Relaxed point defects in GeSi7O16 (P3121)

Each is one defect in a periodic cell, named by the atoms that it adds and removes. Nearby atoms may have rearranged, and its site needn't be the most stable one. Unless it was free, the lattice is the bulk crystal's, which may come from another functional.

One interstitial Al atom (AlGe3O48Si21, charge +2, atomic moments summing to 0.8 μB), loosely relaxed in r2SCAN:
73
Lattice="-4.9322 -8.5428 0 -9.8644 0 0 0 0 -10.8687" pbc="T T T"
Si -8.466 -6.294 -10.867
Si -13.475 -6.298 -10.814
Si -6.009 -2.029 -10.805
O -11.947 -6.05 -10.382
O -4.462 -1.831 -10.278
O -6.997 -6.109 -10.246
O -9.191 -1.492 -10.235
O -9.485 -6.705 -9.7
O -2.203 -2.749 -9.654
O -4.564 -6.596 -9.563
O -6.913 -2.442 -9.541
Si -10.977 -6.481 -9.139
Si -6.067 -6.463 -8.962
Si -8.453 -2.209 -9.016
Si -3.614 -2.312 -8.923
O -11.494 -7.911 -8.595
O -9.114 -3.603 -8.524
O -6.528 -7.863 -8.316
O -4.283 -3.587 -8.25
O -11.019 -5.336 -8.004
O -3.463 -1.115 -7.89
O -6.156 -5.314 -7.828
O -8.501 -1.26 -7.699
Si -10.061 -4.201 -7.351
Si -7.509 -8.496 -7.199
Ge -12.478 -8.424 -7.246
Si -5.265 -4.178 -7.107
O -13.51 -7.125 -6.712
O -8.532 -7.395 -6.62
O -10.958 -3.045 -6.646
O -6.188 -2.999 -6.489
O -9.189 -4.872 -6.166
O -1.711 -0.581 -5.981
O -4.35 -4.767 -5.901
O -6.489 -0.369 -5.933
Si -8.642 -6.232 -5.511
Si -3.655 -6.145 -5.429
Si -1.18 -1.997 -5.422
Si -6.083 -1.825 -5.383
O -7.162 -5.885 -4.936
O -12.039 -5.918 -4.819
O -4.574 -1.728 -4.823
O -9.602 -1.752 -4.703
O -9.597 -6.735 -4.283
O -4.507 -6.828 -4.221
O -2.166 -2.563 -4.246
O -7.033 -2.175 -4.104
Si -11.06 -6.457 -3.661
Ge -6.139 -6.539 -3.7
Si -3.655 -2.349 -3.674
Si -8.542 -2.239 -3.616
O -6.712 -8.088 -3.106
O -8.88 -3.691 -3.027
O -4.252 -3.704 -3.024
O -11.677 -7.787 -2.931
O -10.923 -5.328 -2.493
O -3.619 -1.293 -2.394
O -6.147 -5.462 -2.319
O -8.638 -1.164 -2.259
Si -9.834 -4.322 -1.888
Si -2.721 -0.022 -1.906
Si -5.133 -4.327 -1.809
Si -12.432 -8.518 -1.737
O -10.602 -2.986 -1.265
O -8.496 -7.446 -1.158
O -5.985 -3.19 -1.057
O -13.554 -7.619 -0.953
Al -9.885 -1.324 -0.867
O -4.045 -4.954 -0.758
O -1.721 -0.782 -0.808
O -8.946 -4.931 -0.714
O -6.496 -0.681 -0.709
Ge -2.447 -2.626 -0.537

One interstitial P atom (Ge3O48PSi21, charge -3), loosely relaxed in r2SCAN:
73
Lattice="-4.9322 -8.5428 0 -9.8644 0 0 0 0 -10.8687" pbc="T T T"
Si -8.608 -6.197 -10.843
Si -6.144 -1.923 -10.735
O -9.647 -2.078 -10.372
O -12.056 -6.194 -10.211
O -7.182 -5.92 -10.149
O -4.792 -1.584 -9.941
O -9.573 -6.723 -9.665
O -4.664 -6.617 -9.69
O -7.192 -2.44 -9.604
Si -11.066 -6.602 -9.064
Si -8.73 -2.374 -9.115
O -2.016 -2.297 -9.12
Si -6.131 -6.497 -9.048
Si -3.663 -2.389 -9.007
O -11.519 -8.039 -8.477
O -6.678 -7.91 -8.481
O -9.109 -3.78 -8.391
O -4.225 -3.655 -8.136
O -8.814 -1.243 -7.921
O -10.998 -5.528 -7.83
O -6.094 -5.462 -7.785
O -3.699 -1.21 -7.78
Ge -7.711 -0.057 -7.28
Si -2.627 -0.121 -7.339
Si -10.006 -4.412 -7.207
Si -5.19 -4.324 -7.08
O -8.476 -7.53 -6.626
O -13.628 -7.352 -6.555
O -10.864 -3.289 -6.442
O -6.173 -3.207 -6.44
O -1.558 -0.71 -6.251
O -9.012 -5.052 -6.107
O -6.639 -0.619 -6.026
O -4.258 -4.919 -5.891
Si -8.464 -6.432 -5.463
Si -10.947 -2.019 -5.454
Si -6.074 -1.983 -5.391
Si -13.494 -6.292 -5.328
O -6.98 -6.296 -4.904
O -11.937 -6.141 -4.892
O -4.574 -1.711 -4.89
O -9.507 -1.747 -4.759
O -9.493 -6.896 -4.293
O -2.142 -2.387 -4.301
O -7.006 -2.329 -4.144
O -4.414 -6.758 -4.006
Si -10.956 -6.613 -3.68
Si -3.604 -2.158 -3.666
Si -8.498 -2.239 -3.571
Ge -6.02 -6.325 -3.39
O -8.89 -3.744 -3.129
O -11.506 -7.951 -2.976
O -4.146 -3.514 -3.036
O -6.299 -4.694 -2.891
O -6.488 -7.853 -2.67
O -10.848 -5.426 -2.6
O -3.59 -0.96 -2.585
O -8.465 -1.133 -2.398
Si -9.93 -4.239 -1.985
Si -12.454 -8.514 -1.767
Si -5.109 -4.08 -1.786
Si -7.596 -8.508 -1.7
O -10.757 -2.921 -1.678
O -4.997 -5.63 -1.196
O -13.296 -7.355 -1.123
O -8.541 -7.309 -1.143
O -6.135 -3.012 -1.057
O -9.171 -4.848 -0.675
O -6.591 -0.558 -0.592
O -1.992 -0.718 -0.475
P -3.417 -3.814 -0.158
Si -3.712 -6.069 -0.103
Ge -1.517 -2.4 -0.026

One interstitial P atom (Ge3O48PSi21, charge -1), loosely relaxed in r2SCAN:
73
Lattice="-4.9322 -8.5428 0 -9.8644 0 0 0 0 -10.8687" pbc="T T T"
Si -8.427 -6.535 -10.866
Si -6.013 -2.053 -10.791
O -7.754 -8.194 -10.41
O -9.246 -2.141 -10.391
O -11.924 -5.908 -10.305
O -7.038 -5.871 -10.175
O -4.512 -1.88 -10.24
O -9.531 -6.782 -9.679
O -4.503 -6.514 -9.639
O -2.055 -2.678 -9.532
O -6.894 -2.507 -9.502
Si -10.986 -6.495 -9.13
Si -6.004 -6.363 -9.03
Si -8.445 -2.434 -9.041
Si -3.514 -2.229 -9.015
O -11.577 -7.922 -8.62
O -6.333 -7.758 -8.264
O -8.991 -3.771 -8.325
O -4.084 -3.511 -8.219
O -3.417 -1.012 -7.96
O -11 -5.434 -7.901
O -5.987 -5.255 -7.851
O -8.651 -1.258 -7.921
Ge -12.582 -8.504 -7.328
Si -7.398 -8.455 -7.277
Si -10.071 -4.29 -7.245
Si -5.074 -4.153 -7.138
O -8.376 -7.326 -6.663
O -13.561 -7.204 -6.705
O -10.975 -3.106 -6.63
O -6.075 -3.041 -6.532
O -1.625 -0.62 -6.082
O -9.262 -4.912 -6.004
O -6.66 -0.514 -5.991
O -4.167 -4.78 -5.936
Si -8.565 -6.255 -5.481
Si -13.444 -6.203 -5.438
Si -1.194 -2.028 -5.426
Si -6.15 -1.918 -5.382
O -11.945 -6.116 -4.852
O -7.117 -5.754 -4.944
O -4.672 -1.682 -4.794
O -9.637 -1.865 -4.677
O -9.511 -6.927 -4.351
O -2.267 -2.548 -4.33
O -4.478 -6.788 -4.224
O -7.124 -2.427 -4.204
Si -10.951 -6.641 -3.669
Ge -6.121 -6.506 -3.723
Si -3.707 -2.296 -3.656
O -6.879 -8.066 -3.473
Si -8.582 -2.292 -3.523
O -4.328 -3.664 -3.069
O -11.518 -7.993 -2.975
O -8.949 -3.7 -2.851
O -10.835 -5.508 -2.55
O -3.635 -1.224 -2.445
O -8.527 -1.117 -2.398
O -6.093 -5.484 -2.308
Si -7.706 -8.436 -2.115
Si -9.919 -4.433 -1.753
Si -5.127 -4.289 -1.802
Si -7.499 -0.032 -1.764
O -8.583 -7.176 -1.581
O -11.025 -3.339 -1.283
O -13.301 -7.392 -1.094
O -6.043 -3.178 -1.086
O -4.046 -4.854 -0.755
O -9.065 -5.046 -0.555
O -6.567 -0.698 -0.618
P -6.386 -8.46 -0.395
Si -13.395 -6.186 -0.016
Ge -10.946 -2.11 -0.033

One interstitial P atom (Ge3O48PSi21, charge +1), loosely relaxed in r2SCAN:
73
Lattice="-4.9322 -8.5428 0 -9.8644 0 0 0 0 -10.8687" pbc="T T T"
Si -3.72 -6.227 -10.75
P -0.986 -0.914 -10.806
O -9.449 -1.524 -10.529
O -9.919 -6.878 -10.148
O -4.56 -1.61 -10.105
O -5.045 -6.701 -9.974
O -7.501 -5.947 -9.995
O -7.082 -2.244 -9.801
O -12.406 -6.122 -9.702
O -2.409 -2.951 -9.269
Si -8.559 -2.106 -9.223
Si -11.032 -6.613 -9.024
Si -6.34 -6.488 -9.015
Si -3.805 -2.258 -8.803
O -9.142 -3.508 -8.741
O -6.706 -7.941 -8.414
O -11.261 -8.036 -8.271
O -4.685 -3.5 -8.325
O -10.675 -5.474 -7.962
O -8.697 -1.039 -8.032
O -6.165 -5.482 -7.775
O -3.586 -1.145 -7.662
Si -9.87 -4.186 -7.455
Ge -12.55 -8.497 -7.175
Si -7.504 -8.538 -7.135
Si -5.393 -4.239 -7.097
O -13.556 -7.134 -6.755
O -10.786 -3.105 -6.699
O -8.316 -7.335 -6.448
O -8.791 -4.716 -6.389
O -6.364 -3.14 -6.436
O -1.532 -0.632 -6.082
O -4.307 -4.736 -6
O -6.993 -0.676 -5.714
Si -3.631 -6.115 -5.494
Si -8.386 -6.009 -5.532
Si -11.036 -2.088 -5.478
Si -6.388 -2.096 -5.211
O -11.968 -5.93 -5.019
O -6.948 -5.569 -4.905
O -2.411 -2.663 -4.624
O -4.908 -1.815 -4.632
O -9.771 -1.923 -4.501
O -9.455 -6.321 -4.371
O -4.435 -6.712 -4.208
O -7.309 -2.701 -4.025
Si -10.946 -6.166 -3.794
Si -3.705 -2.386 -3.738
Ge -6.037 -6.34 -3.637
O -7.009 -7.766 -3.364
Si -8.657 -2.104 -3.354
O -4.147 -3.759 -2.997
O -11.296 -7.457 -2.893
O -10.973 -4.856 -2.84
O -8.291 -0.688 -2.699
O -3.357 -1.325 -2.557
O -9.166 -3.085 -2.18
O -5.909 -5.488 -2.096
Si -2.463 -0.088 -2.092
Si -12.271 -8.243 -1.883
Si -9.922 -4.415 -1.693
Si -4.994 -4.215 -1.708
O -0.974 -0.579 -1.469
O -8.849 -5.569 -1.375
O -13.249 -7.218 -1.091
O -5.84 -3.011 -1.093
O -8.081 -7.926 -0.831
O -6.425 -0.485 -0.799
O -3.914 -4.703 -0.526
O -10.74 -4.23 -0.309
Ge -2.268 -3.112 -0.188
Si -8.6 -6.561 -0.133
Si -5.966 -1.808 -0.014

One interstitial P atom (Ge3O48PSi21, charge +3), loosely relaxed in r2SCAN:
73
Lattice="-4.9322 -8.5428 0 -9.8644 0 0 0 0 -10.8687" pbc="T T T"
P -11.508 -3.588 -10.278
O -4.766 -1.718 -10.152
O -7.385 -6.033 -10.092
O -9.378 -1.351 -10.07
Ge -0.945 -0.425 -10.127
O -5.015 -7.139 -10.042
O -12.33 -6.399 -9.976
O -9.756 -7.027 -9.826
O -7.197 -2.622 -9.744
O -2.19 -2.133 -9.718
Si -6.228 -6.465 -9.111
Si -11.121 -6.851 -8.995
Si -8.584 -2.312 -9.009
Si -3.799 -2.141 -8.977
O -9.593 -3.613 -8.793
O -6.608 -8.082 -8.594
O -11.45 -8.286 -8.358
O -4.008 -3.619 -8.411
O -5.811 -5.455 -7.994
O -10.968 -5.656 -7.908
O -3.657 -1.051 -7.83
O -8.504 -1.593 -7.58
Si -10.132 -4.384 -7.384
Si -4.942 -4.285 -7.236
Si -2.579 -0.076 -7.166
Ge -7.548 -0.225 -7.021
O -13.545 -7.441 -6.636
O -8.196 -7.296 -6.647
O -11.065 -3.334 -6.604
O -5.9 -3.14 -6.644
O -8.879 -4.816 -6.477
O -1.577 -0.8 -6.176
O -4.029 -4.929 -6.098
O -6.551 -0.722 -5.694
Si -8.357 -6.063 -5.584
Si -13.393 -6.325 -5.453
Si -10.994 -2.196 -5.438
Si -6.024 -2.21 -5.308
O -11.866 -6.183 -4.964
O -6.892 -5.721 -5.007
O -9.504 -2.032 -4.869
O -4.577 -1.994 -4.651
O -9.361 -6.45 -4.383
O -7.069 -2.858 -4.257
O -4.401 -6.772 -4.174
O -2.096 -2.582 -4.209
Ge -6.042 -6.493 -3.675
Si -10.846 -6.386 -3.736
Si -8.447 -2.249 -3.671
Si -3.54 -2.431 -3.505
O -6.871 -7.993 -3.299
O -8.203 -0.857 -2.928
O -11.165 -7.676 -2.824
O -4.017 -3.819 -2.817
O -10.941 -5.095 -2.731
O -9.011 -3.278 -2.563
O -3.477 -1.313 -2.323
O -6.042 -5.512 -2.223
Si -7.612 -8.509 -1.964
Si -12.302 -8.439 -1.97
Si -10.023 -4.199 -1.796
Si -5.06 -4.341 -1.702
O -13.379 -7.387 -1.338
O -8.54 -7.4 -1.257
O -5.968 -3.146 -1.137
O -1.507 -0.277 -0.85
O -11.037 -3.203 -0.818
O -6.718 -0.673 -0.703
O -9.325 -4.998 -0.598
O -4.187 -4.961 -0.44
Si -13.59 -6.461 -0.07
Si -8.757 -6.388 -0.037
Si -6.189 -2.022 -0.019

One interstitial P atom (Ge3O48PSi21, charge -2, atomic moments summing to 0.7 μB), loosely relaxed in r2SCAN:
73
Lattice="-4.9322 -8.5428 0 -9.8644 0 0 0 0 -10.8687" pbc="T T T"
Si -5.942 -2.051 -10.852
Si -13.492 -6.289 -10.787
O -8.993 -2.543 -10.836
Ge -10.758 -1.955 -10.662
O -4.475 -1.746 -10.256
O -7.196 -5.92 -10.218
O -12.047 -6.15 -10.111
O -9.556 -6.893 -9.835
O -4.756 -6.539 -9.67
O -6.792 -2.673 -9.6
O -2.1 -2.747 -9.572
Si -8.401 -2.681 -9.319
Si -10.954 -6.712 -9.051
Si -6.206 -6.333 -9.001
Si -3.527 -2.266 -9.035
O -11.329 -8.156 -8.485
P -9.414 -0.903 -8.547
O -8.968 -3.921 -8.426
O -4.169 -3.567 -8.328
O -6.721 -7.647 -8.236
O -3.472 -1.075 -7.953
O -10.835 -5.616 -7.874
O -6.127 -5.184 -7.866
O -10.329 -1.224 -7.312
Si -7.617 -8.466 -7.153
Si -10.007 -4.389 -7.244
Si -5.137 -4.116 -7.17
Ge -7.617 -0.105 -7.248
O -13.293 -7.052 -6.824
O -8.691 -7.387 -6.58
O -11.047 -3.364 -6.579
O -6.02 -2.923 -6.546
O -9.072 -4.883 -6.014
O -4.258 -4.767 -5.967
O -2.047 -0.545 -5.798
O -6.533 -0.421 -5.796
Si -10.96 -1.931 -5.721
Si -13.401 -6.152 -5.516
Si -8.613 -6.292 -5.399
Si -6.05 -1.876 -5.3
O -7.089 -6.08 -4.896
O -9.524 -1.757 -4.918
O -11.949 -5.965 -4.838
O -4.575 -1.764 -4.67
O -2.032 -2.531 -4.399
O -4.417 -6.862 -4.343
O -7.085 -2.482 -4.203
O -9.544 -6.726 -4.149
Ge -5.991 -6.614 -3.652
Si -3.426 -2.303 -3.656
Si -8.595 -2.206 -3.676
Si -11.042 -6.451 -3.595
O -3.99 -3.701 -3.029
O -9.117 -3.551 -2.958
O -6.441 -8.124 -2.936
O -11.56 -7.786 -2.84
O -8.51 -1.031 -2.558
O -11.06 -5.265 -2.52
O -5.942 -5.389 -2.403
O -3.387 -1.25 -2.408
Si -4.909 -4.275 -1.842
Si -10.116 -4.148 -1.823
Si -2.505 -0.071 -1.754
Si -7.558 -0.011 -1.761
O -8.386 -7.385 -1.28
O -5.827 -3.135 -1.172
O -11.113 -3.042 -1.226
O -13.458 -7.515 -0.981
O -9.224 -4.991 -0.758
O -3.969 -4.925 -0.702
O -6.612 -0.736 -0.655
O -1.649 -0.465 -0.452
Si -8.585 -6.296 -0.099

One interstitial P atom (Ge3O48PSi21, atomic moments summing to 0.7 μB), loosely relaxed in r2SCAN:
73
Lattice="-4.9322 -8.5428 0 -9.8644 0 0 0 0 -10.8687" pbc="T T T"
Si -6.051 -1.916 -10.791
O -12.044 -6.064 -10.174
O -7.112 -5.987 -10.237
O -4.634 -1.612 -10.067
O -9.725 -2.21 -9.894
O -9.543 -6.814 -9.838
O -4.672 -6.82 -9.762
P -11.053 -3.082 -9.699
O -7.085 -2.458 -9.67
Si -10.956 -6.605 -9.105
Si -6.112 -6.533 -9.084
O -2.17 -2.011 -9.017
Si -8.465 -2.462 -8.866
Si -3.773 -2.014 -8.763
O -11.468 -8.049 -8.587
O -6.675 -7.883 -8.416
O -4.189 -3.499 -8.302
O -8.766 -3.883 -8.156
O -5.945 -5.41 -7.929
O -10.799 -5.603 -7.834
O -8.576 -1.285 -7.773
O -3.859 -0.87 -7.642
Ge -12.489 -8.512 -7.251
Si -7.547 -8.463 -7.185
Si -9.954 -4.395 -7.156
Si -5.125 -4.237 -7.206
O -13.496 -7.205 -6.697
O -10.902 -3.174 -6.674
O -6.148 -3.106 -6.655
O -8.306 -7.225 -6.52
O -1.635 -0.679 -6.141
O -4.171 -4.791 -6.01
O -6.54 -0.521 -5.952
O -9.225 -4.892 -5.817
Si -10.991 -2.068 -5.479
Si -6.086 -1.993 -5.474
Si -13.401 -6.174 -5.445
Si -8.496 -6.218 -5.298
O -4.574 -1.875 -4.971
O -11.882 -6.064 -4.896
O -7.031 -5.799 -4.776
O -9.553 -1.885 -4.763
O -2.183 -2.566 -4.361
O -7.012 -2.471 -4.266
O -9.454 -6.919 -4.2
O -4.389 -6.724 -4.186
Si -10.953 -6.613 -3.669
Si -3.639 -2.277 -3.738
Ge -5.994 -6.484 -3.557
Si -8.487 -2.357 -3.631
O -6.562 -8.045 -3.054
O -8.744 -3.869 -3.101
O -11.565 -7.953 -3.02
O -4.168 -3.626 -2.996
O -3.673 -1.046 -2.68
O -10.846 -5.477 -2.529
O -8.421 -1.242 -2.454
O -6.031 -5.363 -2.224
Si -9.865 -4.296 -2.013
Si -7.627 -8.514 -1.924
O -10.676 -2.939 -1.833
Si -7.541 -0.042 -1.843
Si -5.008 -4.218 -1.737
O -8.442 -7.24 -1.345
O -13.403 -7.434 -1.187
O -5.861 -3.051 -1.043
Ge -2.256 -2.561 -0.849
O -9.131 -4.82 -0.653
O -1.974 -0.748 -0.728
O -4.032 -4.908 -0.646
O -6.593 -0.587 -0.642
Si -8.539 -6.22 -0.089
Si -13.475 -6.332 -0.007

One interstitial P atom (Ge3O48PSi21, charge +2, atomic moments summing to 0.8 μB), loosely relaxed in r2SCAN:
73
Lattice="-4.9322 -8.5428 0 -9.8644 0 0 0 0 -10.8687" pbc="T T T"
Si -13.49 -6.482 -10.859
Si -8.607 -6.41 -10.846
Si -6.24 -2.084 -10.841
O -11.974 -6.553 -10.356
P -11.71 -3.638 -10.405
O -7.151 -6.12 -10.236
O -2.572 -2.353 -10.008
O -7.428 -2.605 -9.876
O -5.015 -1.554 -9.942
O -9.635 -1.197 -9.886
O -4.682 -6.739 -9.703
O -9.516 -6.985 -9.641
Si -11.013 -6.851 -9.072
Si -6.147 -6.518 -9.033
Si -8.736 -2.239 -9.01
Si -3.889 -2.132 -8.973
O -9.633 -3.579 -8.728
O -11.474 -8.236 -8.405
O -4.198 -3.616 -8.439
O -6.568 -7.89 -8.318
O -11.118 -5.611 -8.031
O -6.093 -5.329 -7.942
O -3.479 -1.135 -7.819
O -8.482 -1.551 -7.581
Si -10.22 -4.409 -7.421
Si -5.138 -4.233 -7.25
Ge -7.583 -0.137 -7.07
Si -2.482 -0.055 -7.145
O -13.549 -7.337 -6.669
O -11.15 -3.402 -6.578
O -5.985 -3.009 -6.622
O -9.033 -4.989 -6.508
O -8.326 -7.529 -6.374
O -4.215 -4.86 -6.087
O -1.491 -0.819 -6.125
O -6.618 -0.593 -5.687
Si -8.495 -6.168 -5.544
Si -3.631 -6.233 -5.482
Si -11.007 -2.241 -5.453
Si -6.013 -2.054 -5.318
O -11.997 -6.003 -4.921
O -7.076 -5.657 -4.937
O -9.488 -2.242 -4.897
O -4.539 -1.822 -4.722
O -9.506 -6.465 -4.31
O -4.502 -6.765 -4.221
O -6.962 -2.699 -4.161
O -2.092 -2.562 -4.182
Ge -6.134 -6.454 -3.694
Si -10.984 -6.294 -3.711
Si -8.449 -2.318 -3.689
Si -3.561 -2.353 -3.559
O -6.929 -7.962 -3.291
O -4.132 -3.746 -2.965
O -8.422 -0.86 -2.959
O -11.443 -7.566 -2.817
O -10.957 -5.063 -2.648
O -8.91 -3.361 -2.539
O -3.501 -1.297 -2.322
O -6.016 -5.507 -2.221
Si -12.412 -8.512 -2.003
Si -7.665 -8.475 -1.944
Si -4.962 -4.383 -1.743
Si -9.95 -4.247 -1.73
O -8.65 -7.404 -1.256
O -13.621 -7.734 -1.103
O -5.761 -3.292 -0.897
O -6.726 -0.864 -0.914
O -10.957 -3.173 -0.847
O -1.623 -0.153 -0.762
O -3.836 -5.069 -0.749
Ge -9.917 -0.895 -0.728
O -9.248 -5.03 -0.537

One interstitial F atom (FGe3O48Si21, charge -1), loosely relaxed in r2SCAN:
73
Lattice="-4.9322 -8.5428 0 -9.8644 0 0 0 0 -10.8687" pbc="T T T"
Si -3.724 -6.286 -10.816
Si -6.056 -1.997 -10.847
Ge -10.911 -1.957 -10.638
O -9.122 -2.054 -10.531
O -7.134 -5.87 -10.282
O -4.582 -1.729 -10.264
O -12.103 -6.089 -10.234
O -2.317 -2.955 -9.881
O -9.566 -6.689 -9.805
O -4.743 -6.675 -9.62
O -6.896 -2.584 -9.592
Si -11.016 -6.535 -9.134
Si -8.44 -2.39 -9.1
Si -3.61 -2.376 -9.134
Si -6.225 -6.368 -9.035
F -0.853 -1.276 -8.918
O -11.385 -7.996 -8.548
O -9.067 -3.746 -8.459
O -4.234 -3.671 -8.406
O -6.89 -7.637 -8.346
O -3.459 -1.244 -7.985
O -10.999 -5.44 -7.946
O -6.167 -5.254 -7.861
O -8.404 -1.357 -7.843
Si -10.019 -4.331 -7.292
Ge -7.49 -0.011 -7.259
Si -2.66 -0.05 -7.276
Si -5.154 -4.194 -7.206
O -13.481 -7.263 -6.735
O -10.912 -3.202 -6.566
O -8.668 -7.662 -6.478
O -5.978 -2.983 -6.535
O -9.11 -5.053 -6.171
O -1.638 -0.646 -6.164
O -4.239 -4.855 -6.033
O -6.524 -0.479 -5.873
Si -8.632 -6.413 -5.454
Si -3.605 -6.234 -5.484
Si -10.99 -2.011 -5.474
Si -6.029 -1.918 -5.326
O -7.114 -6.141 -4.959
O -11.983 -6.036 -4.882
O -9.525 -1.733 -4.844
O -4.579 -1.715 -4.662
O -4.468 -6.83 -4.25
O -2.131 -2.47 -4.282
O -9.576 -6.751 -4.183
O -7.061 -2.463 -4.214
Ge -6.082 -6.605 -3.633
Si -11.062 -6.469 -3.611
Si -8.552 -2.223 -3.642
Si -3.551 -2.269 -3.54
O -9.08 -3.623 -3.058
O -4.115 -3.677 -2.971
O -6.566 -8.122 -2.944
O -11.612 -7.794 -2.872
O -11.045 -5.268 -2.539
O -8.504 -1.088 -2.498
O -6.113 -5.343 -2.427
O -3.493 -1.221 -2.309
Si -10.079 -4.138 -1.883
Si -12.538 -8.522 -1.756
Si -5.092 -4.25 -1.809
Si -2.583 -0.029 -1.698
O -10.955 -2.933 -1.321
O -8.447 -7.324 -1.242
O -6 -3.079 -1.183
O -13.542 -7.46 -1.064
O -9.156 -4.846 -0.757
O -4.2 -4.919 -0.647
O -6.654 -0.635 -0.621
O -1.706 -0.442 -0.421
Si -8.566 -6.182 -0.098

One interstitial F atom (FGe3O48Si21, charge +1), loosely relaxed in r2SCAN:
73
Lattice="-4.9322 -8.5428 0 -9.8644 0 0 0 0 -10.8687" pbc="T T T"
Ge -1.191 -1.997 -10.848
O -12.04 -6.073 -10.26
O -7.095 -6.009 -10.178
O -9.446 -1.752 -10.175
O -4.629 -1.789 -10.248
O -9.555 -6.83 -9.818
O -7.028 -2.709 -9.832
O -4.644 -6.779 -9.691
O -2.19 -2.619 -9.566
Si -11.006 -6.628 -9.166
Si -8.493 -2.617 -9.238
Si -6.096 -6.549 -9.02
Si -3.683 -2.297 -9.033
O -11.512 -8.112 -8.658
O -9.118 -3.895 -8.54
O -6.671 -7.939 -8.431
O -4.231 -3.663 -8.381
O -10.952 -5.608 -7.905
F -8.264 -1.645 -7.878
O -3.644 -1.148 -7.902
O -5.993 -5.469 -7.8
Ge -12.414 -8.538 -7.252
Si -10.06 -4.405 -7.3
Si -2.653 -0.045 -7.266
Si -5.156 -4.23 -7.192
O -14.077 -7.937 -6.968
O -13.081 -6.809 -6.718
O -10.95 -3.209 -6.687
O -8.52 -7.467 -6.586
O -6.109 -3.046 -6.627
O -1.695 -0.722 -6.154
O -9.12 -4.949 -6.118
O -4.236 -4.645 -5.902
O -6.583 -0.557 -5.906
Si -8.572 -6.314 -5.461
Si -11.028 -2.095 -5.497
Si -6.087 -2.025 -5.368
Si -3.536 -5.945 -5.284
O -7.089 -5.976 -4.92
O -9.555 -1.863 -4.87
O -11.935 -5.795 -4.671
O -4.625 -1.819 -4.744
O -9.55 -6.807 -4.268
O -4.459 -6.826 -4.321
O -2.155 -2.565 -4.312
O -7.1 -2.537 -4.234
Ge -6.068 -6.601 -3.655
Si -10.975 -6.536 -3.567
Si -8.584 -2.299 -3.647
Si -3.589 -2.336 -3.609
O -6.634 -8.14 -3.082
O -11.607 -7.914 -3.016
O -4.075 -3.768 -3.02
O -9.075 -3.691 -2.996
O -8.547 -1.147 -2.506
O -3.542 -1.251 -2.394
O -10.842 -5.531 -2.322
O -6.031 -5.455 -2.346
Si -9.971 -4.288 -1.796
Si -5.033 -4.298 -1.823
Si -7.603 -0.011 -1.846
Si -2.653 -0.016 -1.835
O -8.439 -7.293 -1.291
O -10.997 -3.152 -1.277
O -5.935 -3.071 -1.304
O -13.465 -7.411 -1.178
O -6.674 -0.658 -0.676
O -4.136 -4.879 -0.613
O -9.017 -4.8 -0.585
O -1.744 -0.462 -0.565
Si -6.053 -2.026 -0.093
Si -3.652 -6.293 -0.004
Si -8.51 -6.249 -0.043

One interstitial F atom (FGe3O48Si21, atomic moments summing to 0.9 μB), loosely relaxed in r2SCAN:
73
Lattice="-4.9322 -8.5428 0 -9.8644 0 0 0 0 -10.8687" pbc="T T T"
Si -6.066 -1.986 -10.868
Si -3.656 -6.245 -10.841
Ge -10.892 -1.985 -10.791
O -9.157 -1.999 -10.51
O -4.557 -1.769 -10.308
O -12.048 -6.014 -10.231
O -7.113 -5.907 -10.25
O -9.541 -6.737 -9.786
O -2.288 -2.895 -9.771
O -4.684 -6.667 -9.662
O -6.899 -2.502 -9.573
Si -10.99 -6.53 -9.123
Si -8.441 -2.361 -9.09
Si -3.701 -2.313 -9.062
Si -6.157 -6.406 -9.04
F -1.068 -1.541 -8.877
O -11.428 -7.979 -8.56
O -6.731 -7.742 -8.376
O -9.039 -3.717 -8.443
O -4.252 -3.641 -8.373
O -3.521 -1.161 -7.973
O -10.938 -5.44 -7.93
O -6.121 -5.31 -7.851
O -8.561 -1.236 -7.926
Ge -12.484 -8.518 -7.279
Si -9.991 -4.311 -7.267
Si -2.632 -0.008 -7.269
Si -5.167 -4.212 -7.17
O -13.512 -7.221 -6.729
O -8.603 -7.538 -6.556
O -10.918 -3.19 -6.571
O -6.047 -3.021 -6.539
O -9.073 -4.974 -6.119
O -1.671 -0.659 -6.143
O -4.217 -4.815 -6.002
O -6.587 -0.511 -5.923
Si -8.584 -6.356 -5.455
Si -3.587 -6.206 -5.466
Si -11.013 -2.023 -5.454
Si -6.075 -1.93 -5.344
O -7.074 -6.101 -4.935
O -11.947 -6.038 -4.9
O -9.554 -1.744 -4.812
O -4.605 -1.714 -4.725
O -2.161 -2.492 -4.275
O -9.537 -6.785 -4.22
O -4.432 -6.802 -4.22
O -7.079 -2.45 -4.194
Si -11.028 -6.527 -3.65
Ge -6.051 -6.605 -3.616
Si -3.601 -2.265 -3.58
Si -8.569 -2.223 -3.618
O -6.55 -8.135 -2.952
O -11.593 -7.867 -2.951
O -4.179 -3.655 -2.987
O -9.089 -3.625 -3.019
O -10.994 -5.373 -2.524
O -8.53 -1.099 -2.456
O -6.096 -5.392 -2.361
O -3.533 -1.205 -2.352
Si -10.062 -4.228 -1.878
Si -12.515 -8.519 -1.789
Si -5.1 -4.252 -1.797
Si -2.613 -0.024 -1.746
O -11.043 -3.077 -1.309
O -8.434 -7.315 -1.244
O -6.039 -3.11 -1.153
O -13.466 -7.407 -1.099
O -9.143 -4.848 -0.701
O -4.136 -4.858 -0.646
O -6.626 -0.62 -0.645
O -1.753 -0.49 -0.449
Si -8.545 -6.202 -0.069
